Relaxed surfaces of PbCa7Zn24O32 (P1)

Miller indices refer to the conventional cell with roughly a = 10.5 Å, b = 10.5 Å, c = 10.4 Å, alpha = 80.6°, beta = 68.5°, gamma = 117.8°. A slab's termination, or an adsorbate's site, needn't be the most stable one. Unless it was free, the lattice is the bulk crystal's, which may come from another functional.

A (1-10) slab (14 Ca, 64 O, 2 Pb and 48 Zn atoms), relaxed in r2SCAN with the first 64 atoms held:
128
Lattice="10.266 0 0 4.7106 9.2703 0 0 0 31.9643" pbc="T T F"
Zn 1.639 1.008 11.931
Ca 9.057 5.64 11.933
O 7.93 7.544 11.92
O 10.868 2.782 11.951
O 3.537 1.248 12.249
Zn 12.063 4.43 12.321
Zn 9.344 8.91 12.293
O 11.141 6.186 12.356
O 8.022 1.24 13.024
Zn 6.443 4.002 13.015
O 5.404 5.773 13.041
Ca 13.838 8.592 13.076
Zn 9.442 2.605 13.404
O 8.34 4.208 13.365
Zn 6.605 7.411 13.399
O 5.664 9.161 13.414
Ca 3.666 2.323 14.102
O 2.563 4.232 14.145
O 10.218 8.736 14.133
Zn 11.242 6.958 14.167
Zn 6.657 1.149 14.464
O 5.735 2.913 14.494
Zn 4.033 5.537 14.537
O 13.159 7.137 14.544
Zn 1.101 0.666 15.227
Ca 8.475 5.289 15.217
O 7.39 7.206 15.214
O 10.302 2.432 15.257
O 2.997 0.903 15.559
Zn 11.5 4.086 15.617
O 10.559 5.834 15.633
Zn 8.802 8.568 15.605
O 7.278 1.161 16.332
Zn 5.931 3.563 16.358
O 4.897 5.376 16.358
Pb 13.278 8.393 16.367
Zn 8.874 2.319 16.718
O 7.797 3.938 16.721
Zn 6.089 7.005 16.715
O 5.248 8.792 16.748
Ca 3.099 1.958 17.424
O 2.011 3.878 17.435
Zn 10.681 6.615 17.437
O 9.655 8.395 17.463
Zn 3.482 5.192 17.797
O 12.608 6.785 17.752
Zn 6.086 0.801 17.86
O 5.155 2.559 17.885
Zn 0.54 0.331 18.566
O 9.751 2.104 18.553
Ca 7.94 4.96 18.588
O 6.831 6.864 18.56
O 2.431 0.568 18.916
Zn 10.958 3.753 18.917
O 10.035 5.511 18.939
Zn 8.238 8.231 18.93
Ca 12.738 7.928 19.599
O 6.91 0.57 19.654
Zn 5.332 3.326 19.688
O 4.297 5.096 19.664
Zn 8.331 1.938 20.021
O 7.228 3.542 20.039
Zn 5.494 6.734 20.024
O 4.549 8.482 20.032
Pb 4.772 2.795 6.978
O 3.942 7.653 7.737
O 11.319 9.239 7.795
Zn 12.36 7.687 7.918
O 3.833 4.418 8.048
O 6.611 3.262 8.123
Ca 9.571 5.668 8.333
Zn 4.683 6.059 8.343
Zn 7.364 1.574 8.425
O 4.001 1.46 8.638
O 11.31 3.091 8.831
O 8.615 7.51 8.794
Zn 2.121 1.557 8.905
Zn 9.735 9.022 8.954
O 11.575 6.32 9.054
Zn 12.526 4.59 9.188
Ca 14.527 8.889 9.543
Zn 6.899 4.315 9.772
O 8.622 1.463 9.863
O 5.911 6.082 9.851
O 8.814 4.56 10.008
O 1.586 0.17 10.112
Zn 7.224 7.651 10.086
Zn 9.89 2.942 10.199
Ca 4.305 2.586 10.615
Zn 11.751 7.308 10.837
O 10.716 9.072 10.835
O 3.177 4.485 10.962
O 13.671 7.594 11.107
Zn 7.21 1.375 11.276
O 6.306 3.142 11.256
Zn 4.464 5.943 11.301
O 11.755 3.549 20.677
O 9.119 8.015 20.715
Zn 10.22 6.275 20.764
Ca 2.586 1.623 20.882
Zn 5.54 0.386 21.024
Zn 2.836 4.942 21.028
O 4.702 2.167 21.172
O 12.092 6.609 21.255
O 9.153 1.68 21.83
O 6.311 6.419 21.767
Zn 4.679 9.196 21.875
Ca 7.372 4.517 22.027
Zn 10.389 3.285 22.129
Zn 7.652 7.826 22.114
O 9.508 5.057 22.174
O 1.852 0.142 22.278
O 6.426 0.093 22.829
Zn 7.522 1.663 22.893
O 3.746 4.707 22.904
Zn 4.774 6.342 22.909
Zn 4.752 2.905 23.116
Ca 12.343 7.568 23.293
O 4.198 8.056 23.38
O 6.622 3.148 23.506
O 11.381 2.858 23.705
Zn 4.777 0.035 23.837
Zn 9.775 6.115 23.791
O 8.633 7.608 23.815
Zn 12.318 4.443 23.927
O 3.88 1.593 24.228
Ca 1.818 0.932 24.302
O 11.467 5.986 24.544

A (1-10) slab (14 Ca, 64 O, 2 Pb and 48 Zn atoms), relaxed in r2SCAN with the first 64 atoms held:
128
Lattice="10.266 0 0 4.7106 9.2703 0 0 0 31.9872" pbc="T T F"
O 8.022 1.24 11.932
Zn 6.443 4.002 11.922
O 5.404 5.773 11.949
Ca 13.838 8.592 11.984
Zn 9.442 2.605 12.312
O 8.34 4.208 12.272
Zn 6.605 7.411 12.307
O 5.664 9.161 12.322
Ca 3.666 2.323 13.01
O 10.218 8.736 13.04
O 2.563 4.232 13.053
Zn 11.242 6.958 13.075
Zn 6.657 1.149 13.371
O 5.735 2.913 13.401
Zn 4.033 5.537 13.445
O 13.159 7.137 13.452
Zn 1.101 0.666 14.135
Ca 8.475 5.289 14.124
O 7.39 7.206 14.122
O 10.302 2.432 14.165
O 2.997 0.903 14.466
Zn 11.5 4.086 14.525
O 10.559 5.834 14.54
Zn 8.802 8.568 14.512
O 7.278 1.161 15.239
Zn 5.931 3.563 15.266
O 4.897 5.376 15.266
Pb 13.278 8.393 15.275
Zn 8.874 2.319 15.626
O 7.797 3.938 15.629
Zn 6.089 7.005 15.623
O 5.248 8.792 15.656
Ca 3.099 1.958 16.332
O 2.011 3.878 16.343
Zn 10.681 6.615 16.345
O 9.655 8.395 16.371
Zn 3.482 5.192 16.704
O 12.608 6.785 16.659
Zn 6.086 0.801 16.768
O 5.155 2.559 16.792
Zn 0.54 0.331 17.474
O 9.751 2.104 17.46
Ca 7.94 4.96 17.496
O 6.831 6.864 17.467
O 2.431 0.568 17.823
Zn 10.958 3.753 17.825
O 10.035 5.511 17.847
Zn 8.238 8.231 17.837
Ca 12.738 7.928 18.507
O 6.91 0.57 18.562
Zn 5.332 3.326 18.595
O 4.297 5.096 18.571
Zn 8.331 1.938 18.929
O 7.228 3.542 18.947
Zn 5.494 6.734 18.931
O 4.549 8.482 18.94
O 11.727 3.558 19.649
Ca 2.589 1.653 19.662
Zn 10.148 6.292 19.66
O 9.11 8.065 19.681
Zn 2.876 4.923 20.023
O 12.045 6.532 19.979
Zn 5.594 0.443 20.05
O 4.673 2.2 20.085
Ca 9.67 5.792 7.213
O 3.991 1.437 7.705
O 11.371 3.071 7.772
O 8.574 7.487 7.844
Zn 2.138 1.493 7.903
O 11.571 6.333 8.08
Zn 9.432 9.08 8.286
Ca 14.368 8.644 8.362
Zn 12.229 4.626 8.451
O 8.796 4.468 8.718
O 8.721 1.241 8.792
O 5.845 6.107 8.823
O 1.401 0.078 9.011
Zn 9.816 2.771 8.997
Zn 6.922 4.577 8.951
Zn 7.103 7.61 9.103
Ca 4.369 2.596 9.537
Zn 11.714 7.329 9.763
O 10.687 9.081 9.798
O 3.184 4.441 9.903
Zn 7.325 1.36 10.085
O 6.395 3.151 10.12
O 13.63 7.563 10.06
Zn 4.438 5.944 10.204
Ca 9.114 5.553 10.69
Zn 1.577 1.008 10.813
O 10.82 2.796 10.856
O 7.974 7.463 10.912
O 3.5 1.281 11.07
Zn 12.021 4.377 11.301
O 11.131 6.155 11.277
Zn 9.275 8.908 11.282
O 9.19 1.721 20.728
O 6.321 6.496 20.658
Zn 4.735 9.249 20.764
Zn 10.343 3.352 21.001
Ca 7.369 4.56 20.963
Zn 7.637 7.907 21.019
O 9.493 5.129 21.126
O 1.889 0.282 21.269
O 6.425 0.124 21.785
O 3.704 4.655 21.83
Zn 4.771 2.896 21.937
Ca 12.179 7.478 21.983
Zn 4.935 6.241 22.076
Zn 7.759 1.506 22.177
O 14.317 7.985 22.168
O 6.658 3.094 22.442
O 11.231 3.069 22.806
Zn 4.864 0.032 22.894
Zn 12.344 4.617 22.893
O 8.59 7.649 22.87
Zn 9.58 5.873 23.047
Ca 2.099 1.236 23.317
O 4.189 1.7 23.319
O 11.435 6.112 23.469
O 6.081 5.789 23.551
O 8.825 1.246 23.803
Zn 9.595 2.963 23.835
Zn 14.603 8.979 23.811
Zn 6.94 7.403 23.915
O 8.712 4.549 24.172
Pb 6.62 3.924 24.532
O 6.021 8.865 24.578

A (001) slab (14 Ca, 64 O, 2 Pb and 48 Zn atoms), relaxed in r2SCAN with the first 64 atoms held:
128
Lattice="10.399 0 0 -4.816 9.2538 0 0 0 31.9214" pbc="T T F"
O -2.959 8.917 11.902
Zn 2.911 1.293 12.009
Zn 5.625 5.765 12.018
O 4.625 4.053 12.106
O 7.531 5.29 12.325
Ca -1.744 7.188 12.273
O 4.865 0.799 12.393
Zn 5.9 2.574 12.363
O 9.513 1.297 12.986
Zn 0.169 2.93 13.093
Zn 2.903 7.401 13.118
O 1.922 5.679 13.225
O 4.805 6.911 13.421
Ca -4.495 8.823 13.392
O 2.115 2.455 13.498
Zn 3.2 4.196 13.457
O 6.806 3.014 14.044
Zn 7.871 4.652 14.195
Zn 0.161 8.992 14.163
O -0.833 7.271 14.264
Ca 7.983 1.237 14.486
O 2.072 8.565 14.503
O -0.609 4.08 14.586
Zn 0.467 5.824 14.561
O 4.151 4.594 15.127
Zn 2.17 1.425 15.287
Zn 5.175 6.263 15.281
O -3.633 8.954 15.397
O 3.977 0.695 15.567
Pb 5.26 2.738 15.62
Zn -2.229 7.573 15.642
O 7.097 5.783 15.687
O 1.375 6.198 16.234
Zn -0.496 3.088 16.388
Zn 2.378 7.863 16.358
O 8.896 1.377 16.474
Ca 2.595 4.482 16.644
O 1.413 2.611 16.689
O 4.316 7.368 16.77
Zn 5.352 9.142 16.755
O -1.384 7.808 17.37
Zn 4.444 0.212 17.461
Zn 7.211 4.799 17.481
O 6.246 3.086 17.671
Zn 7.479 1.532 17.84
O -1.299 4.246 17.789
Ca -0.14 6.119 17.758
O 1.587 9.026 17.848
O 0.68 0.27 18.424
Zn 1.73 1.904 18.539
Zn 4.43 6.38 18.576
O 3.428 4.665 18.666
Ca -2.93 7.795 18.838
O 3.682 1.415 18.93
Zn 4.723 3.196 18.94
O 6.335 5.907 18.892
O 8.375 1.89 19.52
Zn -0.995 3.538 19.631
Zn 1.704 8.028 19.664
O 0.713 6.312 19.772
Ca 9.577 0.172 19.958
O 0.951 3.053 20.038
Zn 1.992 4.824 20.019
O 3.608 7.537 19.971
O 8.416 2.305 7.448
Ca 9.604 0.576 7.739
O 0.262 6.785 7.681
Zn -1.203 3.813 8.127
Zn 1.368 8.212 8.149
Zn 1.317 5.323 8.214
O 0.69 3.566 8.326
O 3.196 8.481 8.268
O 5.52 4.009 8.612
Ca 6.647 2.16 8.716
O -2.572 8.321 8.784
Zn -1.182 6.95 8.997
O 5.264 0.418 9.116
Zn 3.372 0.51 9.224
Zn 6.448 5.487 9.17
O -2.036 5.152 9.275
O 2.6 5.69 9.598
Zn 3.608 7.366 9.808
O -0.294 0.804 9.906
Ca 3.851 3.9 9.941
Zn 0.743 2.477 9.972
O 2.659 2.011 10.191
Zn -3.886 8.55 10.214
O 5.508 6.8 10.275
O -0.199 7.298 10.726
O 7.314 2.378 10.939
Zn 0.884 8.929 10.973
Zn -2.032 4.036 11.057
Zn 8.64 0.938 11.25
Ca 1.067 5.585 11.198
O -0.107 3.69 11.31
O 2.784 8.417 11.371
Zn 3.815 0.397 20.644
O 5.56 3.534 20.671
Zn 6.676 5.147 20.66
O -2.005 7.95 20.862
O 0.909 9.246 20.978
Ca 6.896 1.901 21.095
O -1.808 4.69 21.062
Zn -0.748 6.431 21.191
O 2.812 5.187 21.781
Zn 3.907 6.796 21.773
Zn 1.054 2.148 21.878
O 0.098 0.381 22.017
O 2.941 1.523 22.047
O 5.865 6.409 22.073
Ca 4.028 3.447 22.21
Zn -3.443 8.097 22.259
Zn 1.214 8.463 22.796
Zn -1.395 3.809 22.944
O 0.053 6.86 22.965
Zn 8.903 0.387 23.078
O 0.471 3.489 23.112
O 3.096 8.031 23.082
O 7.95 2.065 23.155
Zn 6.337 5.229 23.533
Ca 1.519 5.32 23.487
Zn 3.454 0.456 23.554
O 5.28 0.582 24.001
O 5.259 3.782 24.022
O -2.564 8.334 23.984
Zn 6.246 2.194 24.093
O -2.278 5.129 24.073
Pb -1.247 6.855 24.854

A (1-11) slab (14 Ca, 64 O, 2 Pb and 48 Zn atoms), relaxed in r2SCAN with the first 64 atoms held:
128
Lattice="10.8075 0 0 -0.0949 11.6424 0 0 0 26.9319" pbc="T T F"
O 0.8 3.749 10.882
Zn 7.872 3.908 10.944
Ca 10.709 5.729 10.932
O 8.496 5.793 10.928
O 6.103 9.616 10.877
O 3.048 11.613 10.927
Ca 5.254 11.587 10.878
Zn 2.759 3.855 10.995
O 3.262 5.835 11.002
Zn 5.315 5.843 10.971
Zn 2.477 9.71 10.987
Zn 8.046 9.68 10.972
O 8.633 11.64 11
Zn 10.687 11.637 10.957
O 5.885 3.96 11.051
O 0.495 9.766 11.087
O 0.819 0.891 12.481
O 6.113 6.708 12.512
Zn 2.772 0.961 12.63
O 8.18 2.844 12.571
Zn 5.428 2.875 12.649
Pb 10.592 2.855 12.639
Zn 8.054 6.758 12.63
O 3.04 8.693 12.602
Ca 5.253 8.676 12.602
Zn 10.69 8.717 12.648
O 5.89 0.948 12.75
Zn 7.877 0.897 12.654
O 3.341 2.905 12.683
O 0.489 6.835 12.734
Zn 2.474 6.786 12.655
O 8.636 8.716 12.677
O 6.066 3.771 14.245
Ca 5.255 5.743 14.229
O 0.653 9.619 14.182
Ca 10.619 11.59 14.216
Zn 2.557 3.848 14.326
Zn 8.008 3.832 14.312
O 3.053 5.781 14.269
O 8.645 5.777 14.331
Zn 10.707 5.803 14.316
Zn 2.596 9.66 14.297
Zn 7.837 9.658 14.337
O 3.179 11.613 14.341
Zn 5.228 11.58 14.34
O 8.404 11.565 14.271
O 5.856 9.705 14.445
O 0.592 3.952 14.495
O 6.112 0.805 15.886
O 0.671 6.693 15.856
O 8.4 8.638 15.948
Ca 10.604 8.648 15.894
Zn 2.483 0.917 15.992
Zn 8.055 0.898 15.967
O 3.059 2.818 15.956
Ca 5.262 2.779 15.954
Zn 10.706 2.847 16
O 8.643 2.862 15.996
Zn 2.611 6.733 15.973
Zn 7.842 6.73 15.989
Zn 5.246 8.647 15.993
O 3.195 8.697 15.998
O 0.498 0.968 16.064
O 5.859 6.777 16.068
Ca 0.11 0.206 7.293
Ca 5.457 6.061 7.299
O 6.302 4.104 7.409
O 0.853 9.893 7.438
O 0.547 3.803 7.71
O 5.909 9.619 7.692
O 3.411 5.668 7.823
O 8.792 5.893 7.847
O 8.774 11.485 7.818
O 3.444 0.059 7.854
Zn 10.635 5.555 7.91
Zn 5.199 11.376 7.883
Zn 8.042 4.147 8.004
Zn 2.595 9.961 8.027
Zn 2.369 4.156 8.073
Zn 7.732 9.972 8.058
Ca 5.365 2.992 9.021
O 6.223 0.925 9.066
O 0.756 6.72 9.117
Ca 10.733 8.795 9.065
O 0.581 0.975 9.325
Zn 8.197 0.956 9.269
Zn 10.773 2.826 9.325
O 3.159 2.882 9.318
Zn 2.736 6.774 9.277
O 5.937 6.815 9.333
Zn 5.328 8.669 9.334
O 8.517 8.708 9.319
Zn 2.559 1.021 9.364
O 8.739 2.922 9.365
Zn 7.915 6.846 9.363
O 3.288 8.731 9.38
Zn 2.565 3.816 17.594
O 3.227 5.714 17.592
O 8.438 5.749 17.573
Ca 10.66 5.666 17.632
Zn 7.955 9.641 17.618
Zn 2.49 9.678 17.63
O 3.048 11.569 17.558
O 8.569 11.557 17.624
O 0.629 3.644 17.671
Zn 7.917 3.847 17.678
Zn 5.248 5.809 17.728
O 6.003 9.389 17.713
O 0.512 9.737 17.74
Ca 5.263 11.452 17.703
O 5.926 3.943 17.778
Zn 10.611 11.61 17.754
Zn 2.397 1.094 18.891
Zn 7.92 1.254 18.884
Zn 2.477 6.986 18.869
Zn 7.719 6.969 18.884
Zn 10.595 8.506 19.049
Zn 5.138 2.736 19.079
O 3.247 2.774 19.141
O 8.752 2.897 19.135
O 3.309 8.644 19.064
O 8.716 8.556 19.068
O 0.617 0.8 19.328
O 6.093 1.139 19.276
O 5.913 6.713 19.311
O 0.667 6.865 19.302
Ca 0.019 2.825 19.618
Pb 5.348 8.762 19.814

A (-111) slab (14 Ca, 64 O, 2 Pb and 48 Zn atoms), relaxed in r2SCAN with the first 64 atoms held:
128
Lattice="10.8075 0 0 0.1585 13.3455 0 0 0 24.86" pbc="T T F"
Ca 5.337 3.459 10.403
Ca 5.413 10.186 10.439
O 3.273 0.061 10.489
Zn 5.335 0.076 10.516
O 8.489 0.122 10.493
Ca 10.691 0.162 10.455
O 8.697 3.39 10.51
Zn 10.751 3.421 10.518
O 3.124 3.464 10.467
O 3.337 6.723 10.505
Zn 5.386 6.724 10.472
O 8.562 6.793 10.456
Ca 10.777 6.848 10.48
O 3.206 10.138 10.467
O 8.791 10.065 10.494
Zn 10.846 10.108 10.49
O 0.741 1.89 11.401
O 6.176 5.188 11.356
Zn 7.941 8.421 11.412
O 0.883 8.594 11.404
O 6.265 11.891 11.423
O 5.924 1.669 11.529
Zn 7.91 1.748 11.479
Zn 2.682 1.772 11.451
O 0.561 5.012 11.521
Zn 2.546 5.083 11.469
Zn 8.119 5.108 11.45
O 5.954 8.326 11.464
Zn 2.836 8.445 11.476
O 0.646 11.681 11.509
Zn 2.628 11.759 11.461
Zn 8.205 11.775 11.463
Ca 5.326 5.142 13.331
O 3.264 1.747 13.41
Zn 5.318 1.776 13.411
O 8.476 1.822 13.386
Ca 10.689 1.822 13.369
O 3.123 5.141 13.37
O 8.707 5.101 13.414
Zn 10.77 5.097 13.399
O 3.405 8.414 13.42
Zn 5.491 8.448 13.39
O 8.244 8.525 13.358
Pb 10.656 8.458 13.369
O 3.186 11.821 13.369
O 8.789 11.772 13.428
Zn 10.84 11.776 13.378
Ca 5.391 11.875 13.378
O 0.864 10.224 14.244
O 6.088 0.252 14.33
O 0.731 3.557 14.29
O 6.129 6.862 14.304
Zn 2.465 0.098 14.37
Zn 8.031 0.138 14.372
O 5.931 3.349 14.442
Zn 7.913 3.448 14.385
Zn 2.674 3.463 14.355
Zn 2.621 6.782 14.381
Zn 8.071 6.796 14.366
Zn 2.822 10.112 14.351
Zn 7.935 10.164 14.403
O 0.643 13.336 14.418
O 0.655 6.613 14.487
O 5.949 10.058 14.457
Pb 5.444 1.801 7.029
Ca 0.181 5.184 7.34
Ca 0.273 11.847 7.337
Ca 5.681 8.505 7.364
O 3.149 5.171 7.736
O 3.256 11.823 7.75
O 8.631 1.815 7.806
O 3.445 1.87 7.845
O 8.89 5.165 7.766
O 3.577 8.525 7.794
O 8.564 8.493 7.762
O 8.996 11.891 7.804
Zn 5.016 5.161 7.94
Zn 10.473 1.875 8.016
Zn 10.429 8.543 8.01
Zn 5.119 11.915 7.976
O 6.07 3.575 8.253
O 6.193 10.392 8.333
O 0.703 0.326 8.353
O 0.724 7.025 8.358
Zn 8.111 3.577 8.504
O 6.026 6.672 8.543
Zn 8.048 6.692 8.545
Zn 2.738 6.971 8.54
Zn 2.696 10.051 8.549
Zn 8.189 10.321 8.534
Zn 7.979 0.096 8.551
Zn 2.673 0.249 8.562
O 5.93 0.158 8.557
O 0.605 3.436 8.596
Zn 2.597 3.443 8.577
O 0.664 10.065 8.566
O 3.133 0.146 16.221
O 8.585 3.493 16.231
O 8.66 10.177 16.227
O 8.7 0.139 16.308
O 3.34 3.471 16.296
O 3.219 6.827 16.26
O 8.791 6.806 16.285
O 3.405 10.137 16.313
Zn 10.763 0.122 16.42
Zn 5.414 3.47 16.433
Ca 10.761 3.618 16.418
Ca 5.392 6.943 16.437
Ca 10.837 10.277 16.385
Ca 5.308 0.279 16.455
Zn 10.86 6.789 16.469
Zn 5.479 10.142 16.454
Zn 2.419 1.836 16.812
Zn 7.867 5.175 16.835
Zn 7.902 1.818 16.904
Zn 2.537 5.144 16.908
Zn 2.491 8.502 16.853
Zn 7.995 8.487 16.887
Zn 2.608 11.819 16.893
Zn 7.941 11.853 16.855
O 0.626 1.736 17.156
O 6.08 5.076 17.2
O 0.694 8.423 17.187
O 6.151 11.752 17.211
O 6.149 1.997 17.403
O 0.786 5.312 17.425
O 6.242 8.661 17.385
O 0.846 11.983 17.368
